Relaxed structures: amorphous Al50Hf50 oxynitride with 50% N

A learned potential made each cell by melting and quenching, and DFT then relaxed it at 0 K.

A cell of the glass, with its volume free (Al20Hf20N28O28), relaxed in r2SCAN+rVV10:
96
Lattice="10.5271 0 0 0 10.5271 0 0 0 10.5271" pbc="T T T"
O 3.237 5.646 0.025
O 5.563 1.208 0.083
O 1.563 3.59 0.137
N 7.924 9.824 0.33
O 7.722 6.506 0.547
Hf 9.103 8.061 0.485
O 4.005 3.115 0.562
Al 2.499 2.098 0.876
N 5.393 8.938 0.858
N 6.949 3.662 1.09
N 9.593 3.881 1.05
Hf 0.548 5.199 1.136
O 0.372 7.303 1.148
Al 3.636 9.514 1.194
Al 3.735 4.757 1.492
Al 6.687 5.465 1.581
O 3.185 0.606 1.737
O 5.009 6.135 1.727
Hf 5.544 2.325 1.96
O 2.183 5.128 2.412
Hf 6.879 9.513 2.379
O 1.703 2.365 2.52
N 3.28 8.224 2.47
N 8.775 8.337 2.561
Hf 8.625 3.891 2.829
Hf 1.369 7.965 2.773
N 0.777 9.863 2.823
O 5.737 0.554 3.024
N 4.207 3.699 2.996
Al 1.953 0.679 3.125
N 10.122 5.55 3.187
Al 4.611 7.262 3.226
N 7.263 5.597 3.348
O 8.316 0.207 3.383
Al 8.732 6.732 3.364
Al 2.357 3.69 3.529
O 6.096 8.153 3.642
Al 9.676 9.672 3.572
N 6.773 2.915 3.733
O 9.517 2.563 4.086
Hf 5.478 4.222 4.562
O 1.567 7.369 4.722
Hf 7.702 1.516 4.755
N 2.397 0.721 4.907
N 4.513 6.505 5.014
N 1.442 3.944 5.149
Hf 0.331 5.787 5.09
O 8.902 7.08 5.122
Hf 6.719 6.895 5.278
O 10.032 9.668 5.366
Hf 4.333 0.896 5.582
O 4.274 2.986 5.612
Al 10.126 3.03 5.693
O 6.358 0.523 5.935
Hf 3.085 7.86 6.032
Al 1.036 10.483 5.968
O 9.62 4.699 6.211
N 6.449 5.055 6.345
O 4.244 9.476 6.346
N 8.432 2.477 6.471
O 0.371 1.524 6.639
N 7.097 8.25 6.649
Hf 2.363 2.947 6.802
Hf 9.107 8.372 6.892
O 0.211 6.958 7.071
Al 7.434 3.78 7.334
N 1.708 9.325 7.271
Al 6.769 9.921 7.255
N 3.661 1.349 7.535
Hf 4.734 5.61 7.527
Al 9.263 1.398 7.615
N 3.218 7.029 7.845
N 8.556 10.243 7.841
N 0.917 3.675 8.117
N 3.582 4.056 8.227
Hf 10.083 5.298 8.162
O 6.268 2.835 8.264
Hf 3.431 9.985 8.251
O 5.599 9.936 8.593
O 8.773 7.246 8.774
N 8.276 4.532 8.86
Hf 1.352 7.924 8.936
Hf 4.638 2.422 9.093
N 5.72 6.335 9.113
Al 2.207 4.745 9.3
Al 7.485 6.14 9.305
N 9.482 1.79 9.474
Al 0.7 2.439 9.5
N 0.823 5.988 9.6
Al 9.133 10.479 9.635
O 10.383 9.163 9.738
O 2.097 1.336 9.818
N 2.959 8.853 10.012
Al 6.203 10.122 10.237
Al 8.388 3.336 10.315
Hf 4.427 7.281 10.319

A cell of the glass, with its volume free (Al20Hf20N28O28), relaxed in r2SCAN+rVV10:
96
Lattice="10.5753 0 0 0 10.5753 0 0 0 10.5753" pbc="T T T"
Al 5.864 8.773 0.09
N 9.672 9.3 0.214
O 3.783 4.633 0.327
N 0.869 1.044 0.423
Hf 7.285 3.899 0.59
Al 9.857 7.428 0.6
Hf 5.144 1.224 0.705
Hf 2.097 2.568 0.721
Al 5.064 6.093 0.693
O 7.117 10.382 0.659
O 4.761 9.827 1.079
Hf 1.275 9.779 1.243
Hf 2.096 5.872 1.316
O 6.112 7.547 1.358
O 0.848 7.566 1.435
N 1.113 4.161 1.664
N 6.217 2.557 1.905
O 8.753 3.51 2.001
O 3.899 6.605 2.002
O 8.771 7.485 2.027
N 3.543 1.806 2.145
O 6.508 5.265 2.076
Hf 8.569 9.58 2.111
Al 7.217 6.946 2.666
Al 10.315 3.881 2.831
N 2.642 9.348 2.765
Al 7.705 2.376 2.926
Hf 4.483 8.417 2.864
N 10.473 9.815 2.909
Al 4.847 2.739 3.143
O 6.831 8.899 3.179
N 8.183 0.689 3.402
O 1.814 6.289 3.48
O 10.453 2.33 3.67
Hf 3.298 0.55 3.826
Hf 0.91 8.143 3.835
Al 10.016 0.679 3.908
Al 6.362 4.798 3.926
N 4.544 4.278 4.113
Al 3.296 5.704 4.305
N 5.31 1.474 4.448
O 7.453 3.388 4.372
N 7.154 6.346 4.389
N 9.936 4.771 4.531
Hf 6.636 10.37 4.504
O 4.148 7.198 4.582
N 4.623 9.689 4.656
N 9.854 7.944 5.192
N 2.742 1.718 5.439
Hf 9.204 2.953 5.478
N 1.753 8.835 5.537
Hf 8.751 6.284 5.561
Al 3.625 3.522 5.667
Al 0.779 4.799 5.708
N 10.064 0.709 5.76
N 2.57 4.987 5.882
Hf 3.683 8.524 6.075
O 7.685 9.537 6.058
Al 9.486 9.542 6.168
Al 1.119 1.523 6.334
O 0.477 3.174 6.41
Hf 4.681 1.187 6.486
Al 0.745 7.816 6.804
N 0.28 5.965 7.13
O 5.485 8.159 7.085
N 4.556 3.004 7.206
N 8.45 3.678 7.205
O 6.453 0.656 7.459
O 7.857 6.609 7.453
Al 6.646 9.431 7.498
O 3.834 10.248 7.576
O 2.503 7.575 7.672
N 10.08 8.854 7.838
O 1.442 0.96 7.991
Hf 2.219 5.502 8.04
O 4.312 5.45 8.122
Hf 7.682 2.254 8.429
Hf 5.86 6.664 8.407
Al 8.842 7.6 8.584
Hf 9.857 4.688 8.668
Al 2.902 0.392 8.92
O 8.864 0.693 8.946
O 1.193 4.092 9.053
N 7.217 8.684 9.112
Hf 4.601 3.572 9.194
Hf 0.222 10.438 9.159
Al 2.928 7.961 9.414
N 6.238 2.545 9.845
O 8.746 3.379 9.821
N 9.406 6.344 9.812
N 4.686 7.59 9.844
N 2.07 9.516 9.789
N 3.614 1.816 9.885
O 2.076 6.493 9.912
Al 8.191 9.987 9.927
O 6.222 5.295 10.006

A cell of the glass, with its volume free (Al20Hf20N28O28), relaxed in r2SCAN+rVV10:
96
Lattice="10.5009 0 0 0 10.5009 0 0 0 10.5009" pbc="T T T"
Hf 7.196 0.725 0.119
Hf 2.511 7.621 0.094
N 6.326 2.629 0.212
O 1.256 5.881 0.346
Hf 2.684 2.301 0.728
O 0.82 3.14 0.913
N 8.313 9.563 0.878
N 3.842 4.211 0.991
O 5.491 0.001 1.102
N 0.833 8.389 1.167
Al 7.782 3.341 1.29
Al 7.353 8.016 1.258
N 8.835 6.784 1.381
N 3.938 6.966 1.398
O 2.093 0.682 1.643
Al 5.285 3.311 1.634
N 8.631 1.785 1.652
Hf 0.284 6.534 2.032
O 4.241 1.974 2.332
Al 3.328 5.439 2.305
Al 8.685 0.084 2.403
N 6.65 4.298 2.392
Hf 1.532 9.583 2.715
Hf 10.291 2.504 2.805
O 3.623 9.236 2.842
N 6.57 7.654 2.872
O 10.325 0.167 2.977
O 1.726 5.165 2.988
Hf 7.774 5.839 3.054
Al 4.651 7.698 3.062
Hf 5.197 0.022 3.268
N 9.597 4.514 3.369
N 7.297 10.403 3.616
N 0.642 7.496 3.742
O 1.611 2.184 3.82
O 4.098 6.18 3.795
Al 3.344 2.276 3.887
O 4.054 3.707 4.483
O 4.558 1.279 4.748
N 9.475 1.997 4.793
Hf 0.755 5.565 4.798
Hf 7.185 8.449 4.846
N 5.175 8.909 4.795
O 1.423 9.821 4.91
Al 7.822 1.088 4.979
N 8.077 6.221 5.07
O 6.975 2.651 5.263
Hf 8.626 3.991 5.298
Al 3.905 5.34 5.308
Al 0.4 8.414 5.252
Hf 0.774 1.131 5.545
Al 5.283 2.917 5.618
O 9.173 8.637 5.656
O 2.302 4.969 6.027
O 5.274 4.693 6.219
N 10.261 4.457 6.296
O 3.603 7.016 6.284
N 7.395 10.398 6.335
N 0.549 7.047 6.439
N 2.158 2.151 6.695
Hf 4.665 8.625 6.668
Hf 9.122 6.646 7.043
N 6.401 7.504 7.127
Al 8.945 9.715 7.064
Al 1.208 3.662 7.171
N 10.483 0.217 7.264
O 5.3 1.997 7.275
Al 6.216 5.656 7.293
O 3.389 10.171 7.323
O 7.805 4.787 7.357
Al 3.598 1.537 7.622
Al 6.575 0.719 7.699
Hf 2.17 6.522 7.66
N 8.715 8.524 8.448
O 1.673 4.762 8.491
Al 9.822 1.306 8.623
O 0.109 2.854 8.571
N 7.975 1.488 8.741
Hf 1.807 10.213 8.656
O 5.747 4.796 8.816
O 1.273 8.258 8.814
Al 6.873 8.345 8.765
Hf 7.264 3.45 9.005
O 9.64 6.14 9.047
N 5.928 10.021 8.977
N 3.666 6.781 9.08
N 3.274 1.389 9.465
O 0.105 0.189 9.849
Hf 0.201 4.413 9.892
O 3.105 9.447 10.121
Al 4.482 10.472 10.1
N 6.727 7.118 10.201
Hf 9.885 8.833 10.198
Hf 4.903 5.874 10.335
Al 8.305 6.069 10.259
N 8.567 4.241 10.364

A cell of the glass, with its volume free (Al20Hf20N28O28), relaxed in r2SCAN+rVV10:
96
Lattice="10.6339 0 0 0 10.6339 0 0 0 10.6339" pbc="T T T"
O 9.129 1.976 0.031
O 10.269 4.715 0.012
O 2.981 6.074 0.125
N 7.02 0.278 0.205
Al 5.31 10.374 0.191
Hf 4.65 4.549 0.678
N 0.136 7.707 0.673
Al 1.295 9.222 0.821
Al 1.612 6.576 1.11
O 8.086 7.749 1.107
O 6.061 3.192 1.287
O 8.295 5.314 1.362
N 4.247 0.597 1.493
N 3.369 3.22 1.493
Hf 7.593 1.693 1.59
O 0.537 2.821 1.644
Al 4.374 7.841 1.566
N 5.267 6.236 1.776
O 2.531 8.143 1.814
Hf 9.961 4.509 2.207
Hf 9.4 8.858 2.222
Al 4.783 2.267 2.318
N 0.749 10.138 2.305
O 8.752 0.098 2.423
N 1.224 5.453 2.449
Hf 7.101 6.386 2.534
N 8.899 2.851 2.901
O 6.218 1.234 2.978
Hf 10.479 1.31 2.976
O 4.796 8.799 3.012
Hf 2.379 3.788 3.224
Al 4.996 10.581 3.25
Al 2.186 9.504 3.305
O 7.828 8.001 3.594
O 10.353 8.083 3.799
O 9.617 5.607 3.985
O 3.298 0.055 4.078
N 4.221 2.75 4.092
O 7.04 4.834 4.133
N 1.288 2.251 4.204
Hf 1.283 6.623 4.245
Al 8.114 3.323 4.456
N 2.655 5.199 4.733
O 9.658 0.833 4.82
Al 8.998 7.62 4.844
N 2.327 8.387 4.777
Hf 4.528 8.61 5.125
N 5.837 10.201 5.055
Hf 3.008 1.679 5.416
Al 5.51 2.933 5.399
O 5.584 7.057 5.435
Hf 7.75 0.019 5.454
N 7.175 2.1 5.531
Al 6.616 5.744 5.625
Al 9.611 5.332 5.774
Hf 0.129 2.124 6.018
N 9.254 3.628 5.995
O 8.974 8.952 5.999
N 0.467 6.246 6.141
O 8.221 6.446 6.08
Al 1.915 4.906 6.346
Al 2.025 9.308 6.36
O 5.846 4.441 6.484
O 1.355 0.369 6.578
N 1.823 3.092 6.713
N 4.54 2.144 6.8
N 3.819 9.631 6.887
Al 8.15 2.609 7.061
Hf 5.305 0.328 7.328
O 9.553 1.483 7.629
N 7.29 10.26 7.559
Al 0.825 6.905 7.847
Hf 8.496 8.554 7.913
N 1.412 8.675 7.96
Hf 5.371 3.485 8.229
N 1.96 5.39 8.17
O 4.193 7.29 8.427
N 7.07 2.506 8.525
Al 2.072 3.458 8.507
Hf 0.634 0.092 8.596
O 9.835 6.989 8.58
Hf 3.395 9.156 8.951
Al 3.456 5.792 9.076
O 7.358 7.39 9.123
O 9.533 9.842 9.123
N 4.436 0.398 9.253
Hf 8.07 0.83 9.283
N 1.197 2.118 9.457
N 3.701 3.471 9.453
O 5.354 5.42 9.463
Al 5.657 7.249 9.531
N 1.957 10.244 10.133
Hf 9.208 6.583 10.471
Hf 3.103 1.552 10.552
Al 10.627 2.919 10.563
N 4.859 8.576 10.582

A cell of the glass, with its volume free (Al20Hf20N28O28), relaxed in r2SCAN+rVV10:
96
Lattice="10.4924 0 0 0 10.4924 0 0 0 10.4924" pbc="T T T"
O 2.774 0.708 0.079
Al 1.084 1.071 0.205
Hf 4.112 2.309 0.196
Hf 1.832 5.236 0.223
Hf 6.941 3.994 0.308
Hf 9.108 6.587 0.341
Hf 6.672 9.134 0.525
O 0.396 9.994 0.635
N 0.524 7.373 0.747
Al 4.799 6.91 0.876
Al 3.716 9.822 0.938
N 10.455 2.256 1.056
O 3.432 5.891 1.229
Hf 8.904 0.91 1.48
O 5.24 3.363 1.503
N 7.775 2.664 1.815
O 8.354 5.298 1.783
O 5.917 5.774 1.763
N 4.869 8.537 1.772
O 4.354 1 1.982
N 7.97 8.071 2.03
O 1.259 4.58 2.074
O 2.496 9.618 2.334
O 7.059 0.059 2.36
Hf 0.675 8.721 2.355
Al 0.565 3.034 2.638
Al 7.302 6.53 2.674
Al 4.755 4.594 2.799
Hf 6.079 1.822 2.856
N 9.738 10.136 3.185
O 3.358 3.542 3.343
Al 8.047 9.393 3.388
Hf 8.139 3.971 3.508
Hf 3.814 8.13 3.584
Hf 3.226 1.091 3.682
N 1.325 1.732 3.712
N 1.666 7.385 3.706
Hf 2.216 5.226 3.774
O 5.999 3.799 3.87
N 10.069 3.938 3.955
N 4.151 5.998 3.976
N 7.46 5.923 4.391
Al 0.192 0.579 4.515
N 5.078 1.424 4.635
O 7.685 2.196 4.654
N 3.575 9.832 4.778
O 5.405 8.038 5.003
O 7.492 9.899 5.009
Hf 5.588 6.001 5.484
Al 6.15 2.604 5.604
Hf 0.982 7.418 5.632
O 0.974 9.773 5.631
Hf 5.507 10.065 5.71
N 1.464 5.325 5.751
O 9.571 7.546 5.804
Hf 10.409 3.648 5.901
Al 8.346 6.381 5.939
Al 8.158 0.815 6.038
N 9.939 1.537 5.977
Al 2.739 9.735 6.373
N 6.258 4.118 6.666
O 8.94 4.799 6.694
N 6.482 1.16 6.882
O 2.401 8.042 6.885
O 6.996 6.848 7.022
O 4.262 5.749 7.258
Hf 0.298 0.259 7.44
O 3.301 3.418 7.39
Al 2.318 4.949 7.369
O 4.475 9.339 7.445
N 2.528 0.632 7.58
O 8.678 10.384 7.592
O 0.882 3.714 7.8
Al 4.876 4.035 7.845
Al 7.674 4.299 7.923
Al 2.114 2.388 8.314
Hf 3.758 7.504 8.435
O 0.09 9.043 8.646
O 2.29 6.041 8.821
Al 6.925 6.963 8.805
Hf 6.76 1.316 8.899
Al 3.681 10.314 8.867
N 0.533 1.465 9.009
N 8.183 2.885 9.086
Al 8.897 9.498 9.092
N 5.508 3.122 9.366
N 7.58 5.407 9.448
Hf 10.1 3.165 9.611
N 5.402 7.432 9.711
N 8.075 8.049 9.714
N 2.919 8.809 9.821
N 5.191 0.252 9.964
Al 1.104 8.652 10.035
N 2.445 3.323 10.057
O 10.332 5.094 10.1
N 8.05 0.166 10.284

A cell of the glass, with its volume free (Al20Hf20N28O28), relaxed in r2SCAN+rVV10:
96
Lattice="10.7854 0 0 0 10.7854 0 0 0 10.7854" pbc="T T T"
N 3.9 6.802 0.088
O 4.438 9.464 0.1
Al 1.858 10.368 0.077
N 3.076 0.999 0.343
Hf 10.221 5.141 0.272
N 8.975 6.66 0.414
Hf 10.609 8.239 0.735
Al 2.516 5.774 0.838
O 6.922 8.356 0.758
O 0.861 6.385 1.083
N 0.544 10.156 1.35
Al 5.038 4.702 1.542
Hf 5.122 7.988 1.539
Al 10.442 2.583 1.704
O 9.387 1.138 1.773
O 6.501 3.361 1.837
O 9.328 3.964 1.783
O 6.05 6.085 1.807
Al 2.757 1.337 2.106
N 1.413 2.638 2.124
Hf 7.916 7.135 2.296
N 3.371 5.126 2.376
N 9.374 8.576 2.388
Al 7.895 4.021 2.797
O 6.327 0.189 2.997
Hf 10.018 10.304 2.969
Al 2.562 3.651 3.183
N 3.745 8.031 3.158
O 2.777 10.701 3.183
N 3.87 2.304 3.3
N 6.507 8.182 3.371
Hf 5.927 1.952 3.582
O 8.252 5.562 3.619
Al 3.178 6.344 3.823
Al 2.387 9.067 3.834
Al 6.969 9.789 4.133
O 0.611 9.436 4.204
N 7.526 3.038 4.341
O 10.546 4.065 4.427
O 1.635 7.059 4.525
Al 5.127 7.979 4.544
O 8.516 10.593 4.653
N 2.202 4.472 4.849
Al 0.69 5.576 4.82
Hf 3.256 0.927 4.931
N 1.231 1.122 5.438
O 5.213 1.244 5.367
Hf 8.778 4.26 5.375
N 4.252 6.58 5.436
O 5.887 9.29 5.571
N 2.9 9.542 5.68
Hf 0.857 10.051 6.046
Hf 0.945 2.959 6.065
O 10.346 5.875 6.112
O 3.32 2.632 6.294
Hf 3.776 4.757 6.298
Hf 8.631 0.883 6.491
N 9.603 2.696 6.558
Hf 2.719 7.679 6.739
O 9.865 10.146 7.048
O 8.096 5.035 7.195
N 6.788 0.911 7.292
Hf 5.068 2.052 7.306
O 0.92 8.401 7.459
Hf 5.374 9.798 7.512
Al 9.516 6.061 7.613
N 5.259 4.131 7.723
N 2.682 5.73 7.677
O 8.923 7.612 7.998
N 1.099 3.055 8.149
O 3.947 8.337 8.199
Al 10.116 8.877 8.261
N 4.297 0.558 8.429
Al 6.859 4.781 8.42
Al 1.351 4.854 8.629
Hf 9.685 3.035 8.679
N 8.925 1.119 8.913
N 6.715 9.479 8.923
N 10.348 5.216 8.977
Al 7.238 0.457 9.056
O 6.38 6.3 9.18
Hf 4.255 5.303 9.428
O 0.954 0.519 9.635
O 7.687 3.668 9.593
Hf 7.682 7.864 9.771
Al 3.48 8.297 9.93
N 9.605 9.212 9.991
Hf 1.757 2.495 10.139
N 2.243 4.579 10.224
Al 4.589 0.391 10.27
O 1.826 8.701 10.287
O 6.239 1.248 10.392
Hf 9.966 0.457 10.567
N 10.55 2.744 10.612
N 4.956 3.942 10.663
Al 6.474 2.986 10.761
